Relaxed structures: F-43m NbRuSb(110) on F-43m SiGe(110)

3 cells of NbRuSb(110) on 4 of SiGe(110), with [1-1-2] along [1-10]; the film is strained by +3.8% and +3.8% in the plane and −3.6% along its normal. The learned potential PET-MAD placed the film on the substrate, for up to three pairs of terminations. DFT then relaxed up to 6 Å on each side of the interface, with the rest of the substrate held and the rest of the film rigid, and the same atoms of each slab alone.

The interface (48 Ge, 8 H, 33 Nb, 33 Ru, 33 Sb and 48 Si atoms), relaxed in r2SCAN+rVV10:
203
Lattice="7.8213 0 0 0 11.061 0 0 0 60.48" pbc="T T F"
H 0.014 0.519 7.384
H 3.924 0.519 7.384
H 1.962 3.64 7.354
H 5.872 3.64 7.354
H 0.014 6.05 7.384
H 3.924 6.05 7.384
H 1.962 9.171 7.354
H 5.872 9.171 7.354
Si 0.007 1.399 8.591
Si 3.918 1.399 8.591
Ge 1.963 2.748 8.606
Ge 5.874 2.748 8.606
Si 0.007 6.929 8.591
Si 3.918 6.929 8.591
Ge 1.963 8.278 8.606
Ge 5.874 8.278 8.606
Ge 0.007 0.002 10.526
Ge 3.918 0.002 10.526
Si 1.961 4.153 10.526
Si 5.872 4.153 10.526
Ge 0.007 5.533 10.526
Ge 3.918 5.533 10.526
Si 1.961 9.684 10.526
Si 5.872 9.684 10.526
Si 0.003 1.384 12.479
Si 3.913 1.384 12.479
Ge 1.959 2.766 12.481
Ge 5.87 2.766 12.481
Si 0.003 6.914 12.479
Si 3.913 6.914 12.479
Ge 1.959 8.297 12.481
Ge 5.87 8.297 12.481
Ge 0 0 14.435
Ge 3.911 0 14.435
Si 1.955 4.148 14.435
Si 5.866 4.148 14.435
Ge 0 5.53 14.435
Ge 3.911 5.53 14.435
Si 1.955 9.678 14.435
Si 5.866 9.678 14.435
Si 0 1.383 16.39
Si 3.911 1.383 16.39
Ge 1.955 2.765 16.39
Ge 5.866 2.765 16.39
Si 0 6.913 16.39
Si 3.911 6.913 16.39
Ge 1.955 8.296 16.39
Ge 5.866 8.296 16.39
Ge 0 0 18.345
Ge 3.911 0 18.345
Si 1.955 4.148 18.345
Si 5.866 4.148 18.345
Ge 0 5.53 18.345
Ge 3.911 5.53 18.345
Si 1.955 9.678 18.345
Si 5.866 9.678 18.345
Si 0 1.383 20.301
Si 3.911 1.383 20.301
Ge 1.955 2.765 20.301
Ge 5.866 2.765 20.301
Si 0 6.913 20.301
Si 3.911 6.913 20.301
Ge 1.955 8.296 20.301
Ge 5.866 8.296 20.301
Ge 0 0 22.256
Ge 3.911 0 22.256
Si 1.955 4.148 22.256
Si 5.866 4.148 22.256
Ge 0 5.53 22.256
Ge 3.911 5.53 22.256
Si 1.955 9.678 22.256
Si 5.866 9.678 22.256
Si 0 1.383 24.211
Si 3.911 1.383 24.211
Ge 1.955 2.765 24.211
Ge 5.866 2.765 24.211
Si 0 6.913 24.211
Si 3.911 6.913 24.211
Ge 1.955 8.296 24.211
Ge 5.866 8.296 24.211
Si 5.879 4.178 26.142
Ge 0.034 5.527 26.134
Ge 0.035 11.043 26.143
Si 1.954 4.138 26.173
Ge 3.906 5.558 26.19
Si 1.959 9.63 26.192
Si 5.884 9.694 26.206
Ge 3.89 11.043 26.192
Ge 5.852 2.644 27.953
Si 7.817 1.311 28.134
Si 3.877 1.371 28.149
Si 0.045 6.847 28.107
Si 3.976 7.025 28.116
Ge 1.952 2.794 28.172
Ge 1.972 8.35 28.239
Ge 6.005 8.311 28.187
Ge 3.881 5.393 29.824
Ge 7.266 10.681 29.817
Si 5.709 3.757 30.028
Ge 7.513 5.431 30.005
Si 1.931 10.022 30.075
Si 1.751 4.218 30.178
Ge 3.745 0.728 30.446
Si 6.215 8.577 30.654
Sb 0.178 1.453 31.995
Sb 2.859 8.55 32.021
Ru 0.304 9.661 31.991
Ru 5.362 2.309 32.058
Nb 2.772 2.862 32.053
Ru 2.692 5.906 32.082
Nb 0.255 6.915 32.109
Nb 5.521 10.655 32.09
Sb 5.126 4.918 32.407
Ru 6.743 5.96 34.141
Sb 6.706 8.683 34.127
Ru 4.144 9.606 34.128
Nb 1.518 10.527 34.098
Sb 4.09 1.252 34.215
Ru 1.536 2.203 34.199
Nb 6.742 3.119 34.162
Sb 1.445 4.917 34.158
Nb 4.051 6.895 34.177
Ru 2.823 5.955 36.242
Nb 0.22 6.85 36.242
Ru 0.221 9.613 36.236
Nb 5.442 10.517 36.25
Sb 0.157 1.257 36.272
Ru 5.453 2.246 36.259
Nb 2.829 3.159 36.259
Sb 5.375 4.97 36.257
Sb 2.763 8.684 36.254
Sb 4.08 1.282 38.343
Ru 1.538 2.252 38.343
Nb 6.74 3.162 38.34
Sb 1.473 4.968 38.343
Ru 6.753 5.939 38.343
Nb 4.133 6.849 38.34
Sb 6.687 8.655 38.343
Ru 4.146 9.626 38.343
Nb 1.526 10.536 38.34
Sb 0.169 1.282 40.439
Ru 5.449 2.252 40.438
Nb 2.829 3.162 40.436
Sb 5.384 4.968 40.439
Ru 2.842 5.939 40.438
Nb 0.222 6.849 40.436
Sb 2.776 8.655 40.439
Ru 0.235 9.626 40.438
Nb 5.436 10.536 40.436
Sb 4.08 1.282 42.534
Ru 1.538 2.252 42.534
Nb 6.74 3.162 42.532
Sb 1.473 4.968 42.534
Ru 6.753 5.939 42.534
Nb 4.133 6.849 42.532
Sb 6.687 8.655 42.534
Ru 4.146 9.626 42.534
Nb 1.526 10.536 42.532
Sb 0.169 1.282 44.63
Ru 5.449 2.252 44.63
Nb 2.829 3.162 44.627
Sb 5.384 4.968 44.63
Ru 2.842 5.939 44.63
Nb 0.222 6.849 44.627
Sb 2.776 8.655 44.63
Ru 0.235 9.626 44.63
Nb 5.436 10.536 44.627
Sb 4.08 1.282 46.726
Ru 1.538 2.252 46.725
Nb 6.74 3.162 46.723
Sb 1.473 4.968 46.726
Ru 6.753 5.939 46.725
Nb 4.133 6.849 46.723
Sb 6.687 8.655 46.726
Ru 4.146 9.626 46.725
Nb 1.526 10.536 46.723
Sb 0.172 1.286 48.836
Ru 5.451 2.256 48.791
Nb 2.84 3.171 48.787
Sb 5.387 4.973 48.836
Ru 2.844 5.943 48.791
Nb 0.233 6.858 48.787
Sb 2.78 8.66 48.836
Ru 0.236 9.63 48.791
Nb 5.447 10.545 48.787
Sb 4.033 1.253 50.826
Sb 1.426 4.94 50.826
Sb 6.64 8.627 50.826
Ru 1.572 2.28 50.915
Ru 6.787 5.967 50.915
Ru 4.179 9.654 50.915
Nb 6.704 3.139 50.972
Nb 4.097 6.826 50.972
Nb 1.49 10.513 50.972
Ru 5.378 2.207 52.786
Nb 2.918 3.231 52.807
Ru 2.771 5.894 52.786
Nb 0.31 6.918 52.807
Ru 0.164 9.581 52.786
Nb 5.525 10.605 52.807
Sb 0.152 1.278 53.067
Sb 5.367 4.965 53.067
Sb 2.76 8.652 53.067

The strained slab of F-43m NbRuSb(110) alone (33 Nb, 33 Ru and 33 Sb atoms), relaxed in r2SCAN+rVV10:
99
Lattice="7.8213 0 0 0 11.061 0 0 0 34.56" pbc="T T F"
Sb 0.32 1.335 6.646
Sb 5.534 5.022 6.646
Sb 2.927 8.709 6.646
Ru 5.448 2.194 6.993
Nb 2.915 3.16 6.957
Ru 2.841 5.881 6.993
Nb 0.308 6.847 6.957
Ru 0.234 9.568 6.993
Nb 5.522 10.534 6.957
Nb 6.741 3.112 8.822
Nb 4.134 6.799 8.822
Nb 1.527 10.486 8.822
Ru 1.618 2.255 8.869
Ru 6.832 5.942 8.869
Ru 4.225 9.629 8.869
Sb 4.089 1.232 8.969
Sb 1.482 4.918 8.969
Sb 6.696 8.605 8.969
Sb 0.215 1.261 10.969
Ru 5.483 2.222 11.021
Nb 2.893 3.149 11.023
Sb 5.429 4.948 10.969
Ru 2.876 5.909 11.021
Nb 0.286 6.836 11.023
Sb 2.822 8.635 10.969
Ru 0.269 9.596 11.021
Nb 5.5 10.523 11.023
Sb 4.118 1.253 13.088
Ru 1.576 2.223 13.087
Nb 6.777 3.134 13.085
Sb 1.51 4.94 13.088
Ru 6.79 5.91 13.087
Nb 4.17 6.821 13.085
Sb 6.725 8.627 13.088
Ru 4.183 9.597 13.087
Nb 1.563 10.508 13.085
Sb 0.207 1.253 15.183
Ru 5.487 2.223 15.183
Nb 2.867 3.134 15.181
Sb 5.421 4.94 15.183
Ru 2.88 5.91 15.183
Nb 0.26 6.821 15.181
Sb 2.814 8.627 15.183
Ru 0.272 9.597 15.183
Nb 5.474 10.508 15.181
Sb 4.118 1.253 17.279
Ru 1.576 2.223 17.279
Nb 6.777 3.134 17.276
Sb 1.51 4.94 17.279
Ru 6.79 5.91 17.279
Nb 4.17 6.821 17.276
Sb 6.725 8.627 17.279
Ru 4.183 9.597 17.279
Nb 1.563 10.508 17.276
Sb 0.207 1.253 19.375
Ru 5.487 2.223 19.374
Nb 2.867 3.134 19.372
Sb 5.421 4.94 19.375
Ru 2.88 5.91 19.374
Nb 0.26 6.821 19.372
Sb 2.814 8.627 19.375
Ru 0.272 9.597 19.374
Nb 5.474 10.508 19.372
Sb 4.118 1.253 21.47
Ru 1.576 2.223 21.47
Nb 6.777 3.134 21.468
Sb 1.51 4.94 21.47
Ru 6.79 5.91 21.47
Nb 4.17 6.821 21.468
Sb 6.725 8.627 21.47
Ru 4.183 9.597 21.47
Nb 1.563 10.508 21.468
Ru 5.488 2.227 23.536
Nb 2.878 3.142 23.532
Ru 2.881 5.914 23.536
Nb 0.271 6.829 23.532
Ru 0.274 9.601 23.536
Nb 5.485 10.516 23.532
Sb 0.21 1.257 23.581
Sb 5.424 4.944 23.581
Sb 2.817 8.631 23.581
Sb 4.071 1.224 25.57
Sb 1.464 4.911 25.57
Sb 6.678 8.598 25.57
Ru 1.61 2.251 25.66
Nb 6.742 3.11 25.716
Ru 6.824 5.938 25.66
Nb 4.135 6.797 25.716
Ru 4.217 9.625 25.66
Nb 1.528 10.484 25.716
Ru 5.415 2.178 27.531
Ru 2.808 5.865 27.531
Ru 0.201 9.552 27.531
Nb 2.955 3.203 27.552
Nb 0.348 6.889 27.552
Nb 5.562 10.576 27.552
Sb 0.19 1.249 27.811
Sb 5.404 4.936 27.811
Sb 2.797 8.623 27.811
